Relaxed surfaces of CdZn3Se4 (C2)

Miller indices refer to the conventional cell with roughly a = 12.9 Å, b = 5.8 Å, c = 11.5 Å, beta = 116.6°. A slab's termination, or an adsorbate's site, needn't be the most stable one. Unless it was free, the lattice is the bulk crystal's, which may come from another functional.

A (102) slab (12 Cd, 48 Se and 36 Zn atoms), relaxed in r2SCAN+rVV10:
96
Lattice="5.7671 0 0 0 32.5104 0 0 0 24.784" pbc="T T F"
Se 1.599 12.233 7.022
Se 1.625 32.418 6.957
Se 1.326 3.875 7.093
Se 1.314 8.296 7.111
Se 1.299 16.164 7.207
Se 1.34 20.493 7.199
Se 1.43 28.401 7.218
Se 1.459 24.391 7.27
Cd 2.518 6.087 7.687
Zn 2.559 1.95 7.758
Zn 2.556 10.202 7.798
Zn 2.555 14.25 7.839
Cd 2.556 18.318 7.849
Zn 2.576 30.405 7.802
Zn 2.565 22.393 7.937
Zn 2.563 26.41 7.878
Cd 0.105 32.483 9.096
Zn 0.094 4.018 9.172
Zn 0.093 8.185 9.198
Cd 0.106 12.216 9.179
Zn 0.089 28.405 9.236
Se 4.57 6.099 9.277
Zn 0.111 16.268 9.316
Zn 0.117 20.371 9.29
Zn 0.087 24.337 9.268
Se 4.485 26.374 9.302
Se 4.333 2.104 9.356
Se 4.32 10.091 9.402
Se 4.337 14.348 9.428
Se 4.359 30.343 9.392
Se 4.535 18.318 9.524
Se 4.413 22.35 9.464
Se 1.667 -0.003 11.269
Se 1.415 3.973 11.278
Se 1.434 8.254 11.29
Se 1.625 20.291 11.271
Se 1.406 28.539 11.338
Zn 2.954 2.067 11.399
Cd 2.973 6.109 11.397
Se 1.597 12.216 11.409
Se 1.529 16.256 11.366
Se 1.422 24.249 11.368
Zn 2.954 30.438 11.417
Zn 2.959 10.177 11.455
Zn 2.967 14.252 11.472
Zn 2.989 18.247 11.456
Zn 2.964 22.34 11.468
Cd 2.945 26.401 11.463
Cd 0.062 0.012 13.321
Zn 0.081 4.073 13.316
Zn 0.105 8.166 13.328
Zn 0.084 12.161 13.312
Zn 0.075 16.236 13.329
Se 4.306 2.164 13.416
Se 4.413 10.157 13.418
Se 4.481 14.197 13.375
Cd 0.09 20.304 13.387
Zn 0.071 24.346 13.385
Zn 0.071 28.486 13.367
Se 4.29 30.385 13.446
Se 4.509 6.122 13.513
Se 4.317 18.159 13.494
Se 4.299 22.44 13.506
Se 4.55 26.416 13.515
Se 1.529 4.063 15.32
Se 1.651 8.096 15.26
Se 1.454 12.065 15.356
Se 1.437 16.322 15.382
Se 1.449 24.309 15.428
Se 1.475 28.581 15.392
Se 1.601 0.039 15.482
Zn 2.97 2.076 15.516
Zn 3 6.043 15.494
Zn 2.994 10.145 15.468
Se 1.686 20.314 15.507
Zn 2.972 30.519 15.548
Cd 2.99 14.198 15.605
Zn 2.976 18.228 15.586
Zn 2.977 22.396 15.612
Cd 2.989 26.44 15.688
Zn 5.448 4.02 16.847
Zn 5.447 0.003 16.906
Cd 5.439 8.095 16.935
Zn 5.439 12.163 16.945
Zn 5.44 16.211 16.986
Zn 5.443 24.463 17.026
Zn 5.46 28.519 16.982
Cd 5.402 20.326 17.097
Se 4.343 2.022 17.514
Se 4.224 5.92 17.585
Se 4.182 10.249 17.577
Se 4.314 30.522 17.566
Se 4.198 18.117 17.673
Se 4.21 22.538 17.69
Se 4.483 14.18 17.762
Se 4.509 26.505 17.827

A (11-2) slab (6 Cd, 24 Se and 18 Zn atoms), relaxed in r2SCAN+rVV10 with the first 16 atoms held:
48
Lattice="7.0432 0 0 2.3725 13.2737 0 0 0 24.7768" pbc="T T F"
Cd 5.291 4.916 11.341
Se 7.762 5.821 11.338
Se 2.892 9.171 11.258
Zn 2.887 1.623 11.36
Se 5.248 2.287 11.374
Zn 7.673 8.266 11.385
Zn 2.935 11.618 11.4
Se 5.229 12.455 11.527
Se 1.671 2.503 13.291
Zn 6.45 1.581 13.384
Zn 1.721 4.946 13.383
Cd 4.104 8.298 13.425
Se 6.602 9.125 13.408
Zn 6.492 11.568 13.433
Se 8.806 12.397 13.416
Se 4.039 5.675 13.518
Se 5.308 12.507 7.031
Se 7.677 5.52 7.142
Se 3.174 9.16 7.109
Se 5.315 2.394 7.27
Cd 7.993 8.009 7.713
Zn 3.205 1.45 7.835
Zn 5.56 4.696 7.822
Zn 3.322 11.438 7.773
Zn 1.722 4.945 9.236
Se 4.008 5.859 9.22
Zn 4.053 8.34 9.221
Zn 6.43 1.647 9.292
Cd 6.404 11.667 9.267
Se 1.714 2.484 9.395
Se 8.922 12.473 9.369
Se 6.381 9.04 9.459
Se 7.547 5.845 15.303
Se 5.35 2.505 15.387
Se 5.229 12.277 15.407
Cd 2.847 1.641 15.534
Zn 5.268 4.974 15.541
Zn 7.593 8.29 15.519
Zn 2.861 11.585 15.509
Se 2.858 9.129 15.583
Zn 6.775 11.298 16.939
Zn 6.723 1.372 16.979
Zn 4.465 8.045 16.986
Cd 2.043 4.733 17.071
Se 8.822 12.351 17.546
Se 4.339 5.761 17.639
Se 6.546 9.021 17.584
Se 1.701 2.293 17.811

A (210) slab (12 Cd, 48 Se and 36 Zn atoms), relaxed in r2SCAN+rVV10 with the first 32 atoms held:
96
Lattice="11.4808 0 0 5.7222 16.2801 0 0 0 24.8203" pbc="T T F"
Se 11.42 9.161 11.26
Se 5.648 13.257 11.268
Se 11.541 0.904 11.377
Se 5.852 1.17 11.416
Cd 10.013 3.046 11.405
Zn 4.343 3.094 11.375
Se 5.74 5.116 11.402
Zn 4.33 7.129 11.419
Zn 10.018 7.159 11.365
Zn 4.271 11.239 11.379
Zn 10.065 11.184 11.41
Se 11.555 13.123 11.403
Cd 10.069 15.294 11.366
Zn 15.739 15.265 11.414
Se 11.481 5.219 11.504
Se 5.628 9.201 11.525
Se 2.819 3.064 13.295
Se 8.527 7.16 13.303
Zn 1.416 1.062 13.4
Zn 7.15 5.142 13.414
Zn 12.944 5.087 13.445
Se 2.953 7.025 13.438
Zn 7.138 9.167 13.449
Cd 12.949 9.197 13.401
Se 8.662 11.087 13.412
Cd 7.134 13.229 13.44
Zn 12.944 13.277 13.41
Se 14.342 15.299 13.437
Zn 7.21 1.032 13.454
Se 14.454 11.353 13.451
Se 8.602 15.402 13.539
Se 8.508 3.104 13.56
Se 11.458 5.085 7.016
Se 5.673 9.138 7.039
Se 5.843 13.052 7.143
Se 5.833 1.05 7.234
Se 11.64 1.17 7.193
Se 11.667 9.009 7.161
Se 11.709 13.415 7.198
Se 5.776 5.104 7.258
Zn 10.393 3.105 7.772
Zn 4.669 7.136 7.822
Zn 10.431 7.076 7.796
Zn 4.619 11.124 7.82
Cd 10.496 11.218 7.761
Zn 10.433 15.32 7.833
Cd 16.15 15.254 7.773
Zn 4.721 3.056 7.867
Se 8.515 3.07 9.246
Cd 12.861 5.103 9.232
Zn 7.073 13.225 9.229
Se 8.494 15.248 9.234
Zn 1.395 1.009 9.276
Zn 7.121 1.05 9.293
Zn 7.094 5.081 9.304
Cd 7.058 9.155 9.275
Zn 12.887 9.171 9.256
Zn 12.886 13.255 9.317
Se 2.902 2.956 9.41
Se 8.621 7.021 9.357
Se 2.916 7.238 9.435
Se 14.291 11.206 9.392
Se 8.565 11.306 9.48
Se 14.22 15.307 9.505
Se 11.376 1.072 15.321
Se 11.386 13.233 15.311
Se 11.523 5.011 15.442
Se 5.777 5.236 15.423
Se 5.701 9.207 15.423
Se 5.776 0.937 15.452
Zn 4.288 7.183 15.516
Zn 9.972 11.227 15.513
Zn 15.7 15.344 15.528
Cd 4.241 3.09 15.556
Zn 9.982 3.088 15.552
Cd 9.94 7.128 15.574
Se 11.459 9.277 15.568
Zn 4.282 11.222 15.567
Se 5.61 13.292 15.591
Zn 10.012 15.246 15.568
Zn 7.611 1.125 16.973
Zn 1.843 5.128 17.013
Zn 7.548 5.164 17.021
Zn 7.506 9.175 16.998
Zn 13.355 9.171 17.004
Zn 7.549 13.218 16.99
Cd 13.317 13.276 17.044
Cd 1.792 1.022 17.09
Se 8.689 3.154 17.61
Se 2.981 7.146 17.562
Se 8.656 11.191 17.554
Se 14.551 11.102 17.668
Se 8.786 15.133 17.659
Se 14.53 15.47 17.652
Se 2.942 3.2 17.841
Se 8.532 7.181 17.796
